Relaxed structures from a DFT study of S on O's site near the interface of amorphous Al2O3 on monolayer MoS2

They can include metastable forms and reference structures, such as a clean host or a free molecule. Learned potentials proposed many of the starting structures, and made any amorphous part.

A periodic cell (Al60H8Mo16O93S33, charge +2), relaxed in HSE06+D3(BJ):
210
Lattice="12.6898 0 0 0 10.9897 0 0 0 19.6064" pbc="T T T"
S 5.184 1.221 1.621
S 8.363 1.233 1.64
S 0.429 3.99 1.642
S 3.61 3.988 1.62
S 6.781 3.978 1.621
S 9.951 3.986 1.649
S 2.014 6.742 1.643
S 5.191 6.727 1.618
S 8.367 6.719 1.644
S 3.592 9.464 1.646
S 6.776 9.468 1.633
S 2.013 1.216 1.673
S 11.532 1.24 1.659
S 11.53 6.743 1.719
S 0.411 9.465 1.691
S 9.958 9.479 1.656
Mo 0.424 0.32 3.199
Mo 3.611 0.311 3.177
Mo 6.767 0.313 3.168
Mo 9.939 0.321 3.19
Mo 2.029 3.074 3.168
Mo 5.193 3.06 3.155
Mo 8.36 3.068 3.177
Mo 11.537 3.077 3.195
Mo 0.468 5.805 3.2
Mo 3.611 5.821 3.163
Mo 6.761 5.806 3.167
Mo 9.925 5.788 3.212
Mo 5.193 8.548 3.172
Mo 2.013 8.557 3.203
Mo 8.361 8.563 3.174
Mo 11.524 8.595 3.242
S 2.02 1.25 4.696
S 5.188 1.233 4.701
S 8.34 1.238 4.709
S 11.525 1.248 4.727
S 0.467 3.975 4.708
S 3.622 3.992 4.687
S 6.76 3.973 4.704
S 9.935 3.961 4.737
S 2.047 6.725 4.731
S 5.188 6.722 4.71
S 8.327 6.728 4.701
S 11.546 6.711 4.72
S 3.617 9.465 4.715
S 6.768 9.474 4.712
S 9.908 9.499 4.738
S 0.44 9.499 4.75
H 2.592 10.839 6.558
S 11.65 6.448 6.72
H 8.573 7.378 6.801
H 9.267 1.44 6.909
O 11.984 3.409 7.221
H 3.802 2.442 7.334
O 2.825 2.767 7.351
O 2.793 0.057 7.473
O 9.795 1.562 7.702
O 11.112 9.398 7.68
O 0.194 0.726 7.803
O 5.255 2.221 7.775
O 8.768 7.385 7.752
Al 11.542 1.926 7.92
O 1.341 8.943 7.863
O 7.232 4.756 8.001
O 4.499 4.989 8.016
O 1.608 5.45 8.043
Al 1.829 1.476 8.194
Al 10.439 7.939 8.179
Al 12.626 9.97 8.24
Al 0.168 4.361 8.328
Al 5.877 3.761 8.394
Al 2.922 4.245 8.351
Al 1.594 7.25 8.387
O 3.352 7.708 8.351
O 5.057 10.056 8.418
Al 3.116 9.549 8.476
Al 7.624 6.272 8.641
O 6.154 7.33 8.597
Al 5.691 0.782 8.683
Al 4.587 6.559 8.791
O 7.348 1.227 9.116
O 1.051 2.975 9.137
Al 9.096 1.537 9.392
Al 6.034 8.908 9.385
O 2.74 1.266 9.688
O 11.175 2.026 9.682
O 12.075 4.788 9.823
O 10.627 7.282 9.755
O 0.694 7.375 9.892
O 3.255 3.967 10.045
O 12.574 10.052 10.019
O 9.808 0.096 10.149
O 5.834 3.576 10.18
O 2.654 9.804 10.209
O 8.106 6.349 10.325
O 7.38 9.493 10.273
O 5.323 0.745 10.456
O 4.271 6.299 10.513
Al 2.224 2.693 10.598
O 8.534 2.682 10.637
Al 12.019 6.385 10.644
Al 12.233 3.113 10.726
Al 11.552 0.343 10.754
Al 3.612 0.319 10.928
Al 6.727 2.061 10.852
O 5.122 8.733 10.875
Al 1.069 8.922 10.879
Al 4.573 4.605 11.114
Al 8.715 10.203 11.157
O 0.222 1.374 11.331
Al 9.454 7.251 11.298
Al 3.94 7.68 11.627
O 1.061 3.455 11.747
Al 7.361 5.753 11.801
O 9.719 8.92 11.808
Al 6.109 10.089 11.764
O 10.725 6.24 11.946
O 7.526 0.309 12.001
O 11.049 3.559 12.034
O 2.25 8.001 12.029
O 3.051 1.827 12.07
Al 9.313 3.243 12.077
O 0.359 5.829 12.184
O 5.834 5.134 12.302
O 12.569 8.556 12.277
O 4.396 10.535 12.39
O 11.051 10.94 12.47
O 6.349 2.426 12.599
O 3.393 4.505 12.584
O 8.196 4.441 12.675
O 8.28 6.925 12.74
Al 1.176 1.749 12.819
Al 11.436 5.034 13.03
Al 1.497 4.59 13.054
Al 0.945 7.28 13.072
Al 11.098 9.254 13.08
O 9.275 1.927 13.205
O 6.683 9.142 13.172
O 4.489 7.274 13.303
O 1.838 0.191 13.629
Al 7.544 1.385 13.615
Al 3.668 2.85 13.588
Al 10.785 1.184 13.669
Al 6.568 3.954 13.679
Al 3.579 10.97 13.826
O 12.465 1.689 14.036
Al 3.88 5.725 13.989
O 1.937 3.006 14.069
Al 8.596 5.861 14.111
O 2.057 6.024 14.064
O 12.668 4.489 14.249
Al 5.38 8.542 14.158
O 10.138 4.961 14.262
O 4.807 4.017 14.457
O 9.925 8.772 14.457
O 4.163 1.432 14.625
O 12.573 7.277 14.591
O 7.41 0.044 14.78
O 7.331 2.749 14.803
O 7.035 5.388 14.788
Al 7.956 9.276 14.752
O 12.18 9.872 14.761
O 4.104 9.641 14.875
Al 0.711 0.114 14.986
O 10.261 0.559 15.179
Al 0.365 2.973 15.337
O 6.491 8.385 15.483
Al 0.512 5.787 15.619
O 8.942 6.693 15.715
Al 10.59 7.277 15.736
O 4.106 5.987 15.788
Al 0.327 8.517 15.891
Al 10.384 4.496 15.994
Al 10.48 9.942 16.003
O 1.601 9.785 16.083
O 0.978 1.425 16.178
O 11.269 2.961 16.173
Al 4.899 4.462 16.223
Al 4.535 1.573 16.376
O 1.143 4.259 16.415
O 11.483 5.824 16.358
O 8.708 9.763 16.41
O 1.438 7.152 16.541
Al 3.323 9.667 16.454
Al 7.527 0.162 16.616
Al 10.316 1.54 16.634
Al 7.493 2.892 16.561
Al 7.565 5.646 16.58
O 8.813 4.265 16.739
O 11.395 8.511 16.699
O 6.19 1.45 16.848
O 3.82 3.154 16.793
O 6.383 4.225 17.031
O 8.627 1.576 17.101
Al 3.095 6.753 17.069
O 3.454 0.336 17.166
Al 6.033 8.218 17.169
O 4.09 8.286 17.269
O 11.035 0.142 17.439
Al 1.8 0.931 17.629
Al 2.427 3.974 17.564
O 6.787 6.792 17.652
O 6.411 9.929 17.669
H 11.818 0.022 18.005
O 3.042 5.441 18.181
H 5.845 10.403 18.28
O 1.943 2.52 18.509
O 0.779 10.987 18.641
H 0.955 10.149 19.061
H 1.434 2.584 19.321

A periodic cell (Al60H8Mo16O93S33, charge +1, net moment 1 μB), relaxed in HSE06+D3(BJ):
210
Lattice="12.6898 0 0 0 10.9897 0 0 0 19.6064" pbc="T T T"
S 6.87 3.857 1.549
S 2.12 1.095 1.606
S 5.279 1.101 1.56
S 8.454 1.108 1.563
S 11.628 1.115 1.577
S 0.523 3.864 1.57
S 3.706 3.867 1.556
S 10.046 3.857 1.56
S 2.115 6.623 1.57
S 5.282 6.608 1.553
S 8.456 6.599 1.556
S 11.628 6.611 1.569
S 0.526 9.343 1.603
S 3.695 9.349 1.58
S 6.863 9.35 1.562
S 10.044 9.358 1.557
Mo 0.517 0.197 3.12
Mo 3.708 0.189 3.119
Mo 6.865 0.192 3.101
Mo 10.039 0.195 3.104
Mo 5.288 2.941 3.091
Mo 8.455 2.947 3.095
Mo 11.628 2.949 3.111
Mo 2.124 2.955 3.099
Mo 0.539 5.697 3.103
Mo 3.703 5.697 3.096
Mo 6.86 5.685 3.092
Mo 10.04 5.68 3.102
Mo 2.114 8.436 3.128
Mo 5.287 8.429 3.108
Mo 8.456 8.441 3.088
Mo 11.618 8.444 3.114
S 2.107 1.127 4.628
S 5.29 1.115 4.641
S 8.449 1.116 4.633
S 11.617 1.121 4.648
S 0.544 3.865 4.63
S 3.712 3.869 4.625
S 6.865 3.856 4.632
S 10.036 3.854 4.644
S 5.286 6.598 4.641
S 8.444 6.607 4.617
S 11.634 6.603 4.61
S 6.874 9.349 4.639
S 10.023 9.356 4.639
S 2.122 6.6 4.653
S 3.708 9.344 4.657
S 0.515 9.358 4.656
H 2.561 10.902 6.578
H 8.685 7.244 6.79
H 9.269 1.445 6.923
O 11.972 3.449 7.216
S 12.007 6.578 7.169
H 3.753 2.457 7.338
O 2.788 2.791 7.37
O 2.773 0.107 7.494
O 9.778 1.61 7.719
O 8.826 7.308 7.748
O 11.034 9.446 7.747
O 0.151 0.769 7.826
O 5.239 2.249 7.797
Al 11.527 1.992 7.95
O 1.299 9.04 7.912
O 7.217 4.775 8.015
O 4.482 5.007 8.048
O 1.66 5.457 8.121
Al 1.78 1.518 8.22
Al 10.485 7.919 8.238
Al 0.095 4.504 8.299
Al 1.45 7.281 8.33
O 3.273 7.742 8.337
Al 12.559 10.022 8.273
Al 5.856 3.792 8.412
Al 2.908 4.252 8.393
O 5.035 10.087 8.435
Al 3.039 9.573 8.49
O 6.114 7.351 8.608
Al 5.668 0.807 8.699
Al 7.6 6.296 8.652
Al 4.515 6.6 8.787
O 7.326 1.256 9.146
O 0.991 3.022 9.167
Al 9.079 1.58 9.41
Al 5.997 8.932 9.395
O 2.685 1.291 9.714
O 11.135 2.072 9.707
O 12.04 4.832 9.867
O 0.662 7.42 9.929
O 10.576 7.365 9.866
O 3.248 3.957 10.082
O 12.538 10.101 10.056
O 9.779 0.143 10.186
O 5.824 3.617 10.203
O 2.63 9.832 10.241
O 8.067 6.393 10.346
O 7.34 9.529 10.288
O 5.288 0.779 10.474
O 4.226 6.333 10.523
Al 2.17 2.719 10.617
O 8.507 2.723 10.655
Al 12.217 3.173 10.718
Al 11.981 6.433 10.681
Al 11.523 0.395 10.781
Al 3.576 0.349 10.939
Al 6.702 2.096 10.866
O 5.092 8.762 10.893
Al 1.034 8.955 10.892
Al 4.546 4.641 11.127
Al 8.674 10.244 11.169
Al 9.421 7.298 11.342
O 0.199 1.422 11.351
Al 3.895 7.717 11.633
O 1.032 3.497 11.78
Al 7.326 5.789 11.815
Al 6.072 10.127 11.768
O 9.658 8.974 11.866
O 7.487 0.353 12.013
O 10.686 6.279 12.009
O 3.015 1.86 12.098
Al 9.29 3.282 12.092
O 11.027 3.588 12.056
O 2.213 8.044 12.065
O 0.325 5.87 12.222
O 5.8 5.172 12.326
O 12.53 8.597 12.31
O 4.364 10.569 12.406
O 11.035 10.985 12.501
O 6.317 2.464 12.617
O 3.361 4.551 12.609
O 8.165 4.478 12.692
Al 1.142 1.794 12.841
O 8.236 6.959 12.77
Al 1.467 4.634 13.079
Al 11.406 5.057 13.057
Al 0.907 7.325 13.1
Al 11.057 9.297 13.098
O 9.242 1.965 13.221
O 6.654 9.187 13.183
O 4.456 7.316 13.315
O 1.802 0.23 13.649
Al 7.513 1.423 13.627
Al 3.635 2.889 13.602
Al 10.755 1.231 13.691
Al 6.536 3.989 13.695
Al 3.544 0.021 13.836
Al 3.85 5.766 14.002
O 12.435 1.732 14.064
O 1.909 3.047 14.098
Al 8.57 5.881 14.124
O 2.024 6.064 14.099
Al 5.348 8.585 14.162
O 12.638 4.526 14.281
O 10.103 4.965 14.29
O 4.778 4.05 14.476
O 9.899 8.804 14.485
O 4.131 1.469 14.641
O 12.541 7.319 14.627
O 7.379 0.082 14.793
O 7.301 2.785 14.822
O 7.009 5.417 14.81
Al 7.924 9.314 14.758
O 12.139 9.917 14.806
O 4.082 9.687 14.892
Al 0.682 0.149 15.008
O 10.224 0.602 15.197
Al 0.339 3.01 15.362
O 6.461 8.419 15.489
Al 0.485 5.824 15.643
O 8.921 6.716 15.73
O 4.083 6.027 15.802
Al 10.566 7.314 15.752
Al 0.296 8.556 15.928
Al 10.354 4.528 16.023
Al 10.453 9.978 16.019
O 1.584 9.81 16.075
O 0.952 1.46 16.201
O 11.242 2.995 16.21
Al 4.871 4.499 16.238
Al 4.505 1.607 16.389
O 1.115 4.297 16.444
O 11.453 5.857 16.381
O 8.675 9.798 16.422
Al 3.297 9.706 16.468
Al 7.497 0.197 16.628
Al 7.462 2.927 16.58
Al 7.539 5.679 16.596
O 1.407 7.186 16.575
Al 10.284 1.573 16.658
O 11.36 8.544 16.729
O 3.795 3.187 16.81
O 8.783 4.297 16.769
O 6.159 1.485 16.864
O 8.593 1.61 17.121
O 6.352 4.26 17.051
Al 3.07 6.79 17.083
O 3.424 0.374 17.185
Al 6.005 8.254 17.176
O 4.064 8.322 17.28
O 10.989 0.171 17.463
Al 2.407 4.008 17.581
Al 1.774 0.974 17.654
O 6.762 6.831 17.662
O 6.378 9.965 17.678
H 11.79 0.042 18.006
O 3.034 5.473 18.189
H 5.821 10.432 18.302
O 1.917 2.561 18.532
O 0.725 10.984 18.58
H 0.905 10.297 19.218
H 1.344 2.671 19.299

A periodic cell (Al60H8Mo16O93S33), relaxed in HSE06+D3(BJ):
210
Lattice="12.6898 0 0 0 10.9897 0 0 0 19.6064" pbc="T T T"
S 3.554 1.728 1.51
S 6.717 1.724 1.498
S 9.893 1.721 1.503
S 1.951 4.461 1.526
S 5.128 4.468 1.5
S 8.303 4.466 1.486
S 11.488 4.468 1.493
S 0.382 7.22 1.472
S 3.561 7.213 1.494
S 6.714 7.218 1.497
S 9.887 7.224 1.48
S 1.986 9.966 1.52
S 5.138 9.965 1.504
S 8.301 9.966 1.494
S 11.452 9.97 1.509
S 0.353 1.738 1.573
Mo 1.97 0.816 3.05
Mo 5.137 0.808 3.042
Mo 8.302 0.806 3.033
Mo 6.72 3.556 3.036
Mo 9.894 3.565 3.03
Mo 1.967 6.308 3.023
Mo 5.135 6.296 3.04
Mo 8.306 6.299 3.018
Mo 11.481 6.308 3.014
Mo 0.365 9.047 3.018
Mo 3.564 9.036 3.042
Mo 6.725 9.05 3.038
Mo 9.885 9.049 3.034
Mo 11.466 0.799 3.058
Mo 0.366 3.573 3.076
Mo 3.55 3.555 3.051
S 0.381 7.224 4.542
S 1.953 9.948 4.547
S 0.372 1.724 4.598
S 3.558 1.721 4.58
S 6.723 1.726 4.577
S 9.883 1.735 4.569
S 1.966 4.493 4.592
S 5.14 4.468 4.582
S 8.308 4.476 4.57
S 11.46 4.504 4.569
S 3.548 7.208 4.579
S 6.73 7.214 4.572
S 9.89 7.214 4.551
S 11.476 9.948 4.58
S 5.141 9.963 4.58
S 8.306 9.965 4.578
H 2.019 10.664 6.617
H 8.169 7.268 6.853
H 8.861 1.508 6.957
O 11.562 3.292 7.246
S 11.615 6.431 7.194
H 3.275 2.285 7.342
O 2.322 2.621 7.393
O 2.297 10.928 7.503
O 9.351 1.497 7.778
O 4.798 2.075 7.823
O 8.382 7.131 7.783
O 10.539 9.257 7.809
O 12.369 0.598 7.867
Al 11.112 1.864 8.021
O 6.755 4.602 8.032
O 0.813 8.896 7.957
O 4.012 4.83 8.09
O 1.226 5.291 8.191
Al 1.319 1.347 8.254
Al 12.264 4.483 8.273
Al 0.901 7.112 8.344
Al 10.1 7.671 8.254
Al 12.06 9.852 8.313
Al 5.389 3.627 8.434
Al 2.429 4.069 8.442
O 2.785 7.587 8.362
Al 2.539 9.404 8.521
O 4.584 9.929 8.464
O 5.64 7.174 8.628
Al 5.224 0.638 8.729
Al 7.138 6.127 8.662
Al 4.019 6.436 8.805
O 6.885 1.091 9.184
O 0.543 2.827 9.228
Al 8.634 1.416 9.447
Al 5.534 8.758 9.411
O 2.268 1.109 9.731
O 10.708 1.901 9.772
O 11.601 4.661 9.914
O 10.121 7.176 9.913
O 0.225 7.263 10.006
O 2.811 3.764 10.125
O 12.079 9.932 10.102
O 5.386 3.45 10.23
O 9.34 10.974 10.22
O 6.883 9.362 10.303
O 2.179 9.66 10.287
O 7.613 6.215 10.362
O 4.857 0.606 10.511
Al 1.728 2.523 10.645
O 3.765 6.165 10.553
O 8.071 2.563 10.687
Al 11.817 3.016 10.729
Al 11.539 6.266 10.709
Al 11.091 0.243 10.817
Al 6.265 1.933 10.888
O 4.646 8.59 10.919
Al 0.586 8.791 10.934
Al 3.142 0.168 10.963
Al 4.103 4.472 11.147
Al 8.227 10.069 11.172
O 12.483 1.235 11.391
Al 8.982 7.117 11.358
Al 3.443 7.553 11.658
O 0.61 3.319 11.828
Al 6.888 5.61 11.834
Al 5.637 9.959 11.779
O 9.204 8.802 11.883
O 7.058 0.18 12.037
O 2.587 1.678 12.132
Al 8.874 3.11 12.116
O 10.612 3.41 12.089
O 10.251 6.114 12.062
O 1.774 7.89 12.128
O 12.581 5.694 12.27
O 5.365 4.995 12.352
O 12.086 8.429 12.363
O 3.933 10.391 12.431
O 10.605 10.813 12.536
O 5.891 2.292 12.644
O 2.931 4.381 12.645
O 7.741 4.305 12.715
O 7.798 6.781 12.789
Al 0.72 1.621 12.876
Al 1.043 4.461 13.115
Al 10.988 4.878 13.085
Al 0.467 7.155 13.139
Al 10.594 9.118 13.092
O 8.819 1.792 13.246
O 6.231 9.019 13.195
O 4.03 7.143 13.333
Al 7.09 1.247 13.645
Al 3.214 2.714 13.628
O 1.379 0.053 13.687
Al 10.331 1.062 13.723
Al 6.111 3.812 13.72
Al 3.12 10.836 13.86
Al 3.43 5.594 14.02
O 12.013 1.557 14.1
O 1.492 2.871 14.139
Al 8.156 5.697 14.135
O 1.597 5.889 14.142
Al 4.931 8.41 14.174
O 12.217 4.347 14.324
O 9.684 4.771 14.318
O 4.359 3.874 14.502
O 9.476 8.636 14.499
O 3.721 1.292 14.66
O 12.109 7.141 14.676
O 6.882 2.607 14.846
O 6.595 5.238 14.831
Al 7.511 9.141 14.774
O 6.964 10.897 14.817
O 3.669 9.51 14.908
O 11.715 9.748 14.879
Al 0.261 10.962 15.042
O 9.804 0.434 15.232
Al 12.614 2.833 15.397
O 6.047 8.247 15.502
Al 0.072 5.642 15.68
O 8.516 6.535 15.741
O 3.68 5.864 15.812
Al 10.165 7.126 15.772
Al 12.566 8.383 15.974
Al 10.047 9.799 16.037
Al 9.939 4.345 16.051
O 1.177 9.629 16.109
O 0.536 1.282 16.229
O 10.829 2.815 16.251
Al 4.452 4.33 16.265
Al 4.103 1.43 16.404
O 11.038 5.669 16.418
O 8.265 9.622 16.44
O 0.702 4.115 16.487
Al 2.894 9.525 16.485
Al 7.046 2.745 16.604
Al 7.128 5.496 16.609
O 0.993 7.007 16.613
Al 7.088 0.017 16.654
Al 9.873 1.393 16.698
O 3.387 3.006 16.823
O 8.367 4.115 16.794
O 10.933 8.357 16.767
O 5.753 1.305 16.888
O 5.937 4.081 17.07
Al 2.665 6.615 17.096
O 3.029 0.19 17.19
O 8.18 1.431 17.155
Al 5.596 8.072 17.188
O 3.658 8.143 17.298
O 10.586 10.979 17.493
Al 2.003 3.819 17.613
Al 1.386 0.785 17.656
O 6.35 6.648 17.669
O 5.976 9.774 17.703
H 11.37 10.835 18.051
O 2.664 5.286 18.184
H 5.483 10.195 18.41
O 1.552 2.353 18.543
O 0.356 10.792 18.609
H 0.648 10.122 19.223
H 1.005 2.357 19.346

A periodic cell (Al60H8Mo16O94S32), relaxed in r2SCAN+rVV10:
210
Lattice="12.6898 0 0 0 10.9897 0 0 0 19.6064" pbc="T T T"
S 5.149 0.999 1.502
S 8.325 1.001 1.496
S 11.503 1.007 1.511
S 9.918 3.748 1.487
S 0.395 3.765 1.51
S 3.58 3.77 1.502
S 6.739 3.753 1.482
S 1.98 6.522 1.513
S 5.149 6.509 1.489
S 8.323 6.499 1.482
S 11.5 6.508 1.494
S 0.395 9.24 1.54
S 6.73 9.248 1.498
S 3.563 9.251 1.522
S 9.914 9.254 1.489
S 1.996 0.996 1.56
Mo 8.327 2.843 3.044
Mo 6.734 5.583 3.043
Mo 9.915 5.581 3.04
Mo 8.327 8.337 3.038
Mo 0.386 0.092 3.082
Mo 3.582 0.088 3.086
Mo 6.739 0.089 3.059
Mo 9.911 0.089 3.058
Mo 5.162 2.84 3.051
Mo 11.499 2.842 3.062
Mo 1.997 2.857 3.063
Mo 0.396 5.6 3.062
Mo 3.572 5.599 3.057
Mo 1.982 8.335 3.088
Mo 5.157 8.329 3.066
Mo 11.483 8.332 3.064
S 1.976 1.027 4.614
S 5.166 1.015 4.625
S 8.325 1.015 4.61
S 11.486 1.016 4.626
S 0.408 3.764 4.607
S 3.588 3.772 4.606
S 6.743 3.756 4.607
S 9.908 3.758 4.609
S 1.981 6.501 4.634
S 5.162 6.497 4.619
S 8.324 6.5 4.584
S 11.482 6.497 4.61
S 0.375 9.246 4.636
S 3.578 9.242 4.642
S 6.749 9.245 4.614
S 9.896 9.246 4.614
H 2.435 10.869 6.606
H 8.925 6.988 6.762
H 9.369 1.665 6.913
H 3.713 2.487 7.324
O 11.878 3.707 7.272
O 2.745 2.809 7.37
O 2.758 0.106 7.486
O 9.87 1.728 7.731
O 12.182 6.73 7.734
O 9.072 7.053 7.721
O 11.087 9.314 7.667
O 0.13 0.84 7.793
O 5.231 2.245 7.78
O 1.261 9.07 7.885
Al 11.624 2.188 8.011
O 7.183 4.767 7.997
O 4.412 5.006 8.051
O 1.599 5.516 8.053
Al 12.533 5.018 8.161
Al 10.768 7.719 8.209
Al 12.518 10.068 8.231
Al 1.79 1.524 8.255
Al 1.273 7.31 8.311
O 3.251 7.762 8.315
Al 5.796 3.809 8.393
Al 2.778 4.279 8.411
O 5.069 10.098 8.422
Al 3.019 9.56 8.474
Al 7.659 6.276 8.617
O 6.152 7.344 8.58
Al 5.699 0.813 8.684
Al 4.5 6.621 8.752
O 7.364 1.286 9.123
O 0.989 2.955 9.229
Al 9.115 1.629 9.389
Al 6.035 8.933 9.372
O 2.799 1.307 9.699
O 11.184 2.14 9.756
O 12.084 4.931 9.884
O 10.634 7.4 9.913
O 0.741 7.481 10.018
O 12.546 10.139 10.026
O 3.205 4.004 10.1
O 9.831 0.193 10.16
O 5.801 3.618 10.192
O 2.658 9.851 10.242
O 8.113 6.398 10.324
O 7.386 9.544 10.261
O 5.357 0.768 10.484
O 4.248 6.37 10.513
Al 2.187 2.695 10.627
O 8.532 2.769 10.643
Al 12.308 3.275 10.66
Al 12.04 6.514 10.745
Al 11.582 0.461 10.778
Al 3.634 0.354 10.939
Al 6.729 2.128 10.854
O 5.141 8.783 10.887
Al 1.072 9.022 10.911
Al 4.542 4.672 11.114
Al 8.721 10.279 11.124
Al 9.461 7.331 11.329
O 0.319 1.391 11.365
Al 3.929 7.753 11.634
O 1.068 3.518 11.815
Al 7.354 5.817 11.796
Al 6.124 10.152 11.753
O 9.683 9.015 11.863
O 7.547 0.378 12.005
O 11.087 3.64 12.045
O 3.074 1.883 12.115
Al 9.347 3.322 12.071
O 10.729 6.352 12.084
O 2.268 8.124 12.136
O 5.832 5.182 12.31
O 0.379 5.918 12.266
O 12.564 8.65 12.34
O 4.409 10.576 12.418
O 11.077 0.041 12.504
O 6.357 2.487 12.622
O 3.393 4.597 12.632
O 8.212 4.513 12.688
O 8.256 6.996 12.758
Al 1.188 1.817 12.863
Al 1.514 4.668 13.098
Al 11.449 5.085 13.083
Al 0.956 7.384 13.142
Al 11.063 9.332 13.072
O 9.289 2.01 13.215
O 6.704 9.22 13.187
O 4.512 7.335 13.321
Al 7.564 1.449 13.626
Al 3.688 2.913 13.613
O 1.854 0.253 13.683
Al 10.797 1.272 13.703
Al 6.581 4.02 13.696
Al 3.597 0.036 13.852
Al 3.892 5.802 14.027
O 12.48 1.767 14.09
O 1.965 3.075 14.131
Al 8.617 5.915 14.114
O 2.065 6.096 14.154
Al 5.405 8.606 14.17
O 12.684 4.556 14.315
O 10.14 4.973 14.314
O 4.826 4.08 14.496
O 9.943 8.848 14.488
O 4.187 1.489 14.66
O 12.587 7.362 14.674
O 7.428 0.114 14.806
O 7.354 2.817 14.833
O 7.056 5.451 14.816
Al 7.981 9.34 14.762
O 4.146 9.71 14.919
O 12.176 9.966 14.88
Al 0.736 0.177 15.041
O 10.255 0.648 15.214
Al 0.396 3.04 15.389
O 6.516 8.44 15.504
Al 0.545 5.856 15.674
O 8.969 6.758 15.729
O 4.137 6.065 15.832
Al 10.623 7.342 15.77
Al 10.405 4.553 16.048
Al 0.342 8.594 15.984
Al 10.509 10.015 16.034
O 1.651 9.832 16.098
O 1.008 1.488 16.234
O 11.301 3.025 16.249
Al 4.914 4.526 16.262
Al 4.556 1.63 16.408
O 11.503 5.883 16.409
O 8.726 9.827 16.44
O 1.168 4.326 16.484
Al 3.363 9.728 16.497
Al 7.55 0.226 16.646
Al 7.511 2.96 16.597
Al 7.593 5.718 16.603
O 1.456 7.216 16.633
Al 10.333 1.605 16.685
O 3.842 3.207 16.838
O 8.832 4.333 16.795
O 11.394 8.57 16.771
O 6.212 1.52 16.884
O 6.401 4.297 17.068
Al 3.126 6.819 17.125
O 3.485 0.397 17.22
O 8.641 1.644 17.15
Al 6.063 8.285 17.197
O 4.127 8.348 17.32
O 11.033 0.2 17.488
Al 2.458 4.026 17.621
Al 1.828 0.985 17.683
O 6.829 6.865 17.691
O 6.422 10.004 17.689
H 11.841 0.054 18.023
O 3.104 5.49 18.225
H 5.86 10.473 18.316
O 1.959 2.57 18.563
O 0.767 10.952 18.557
H 0.935 10.291 19.232
H 1.355 2.686 19.313
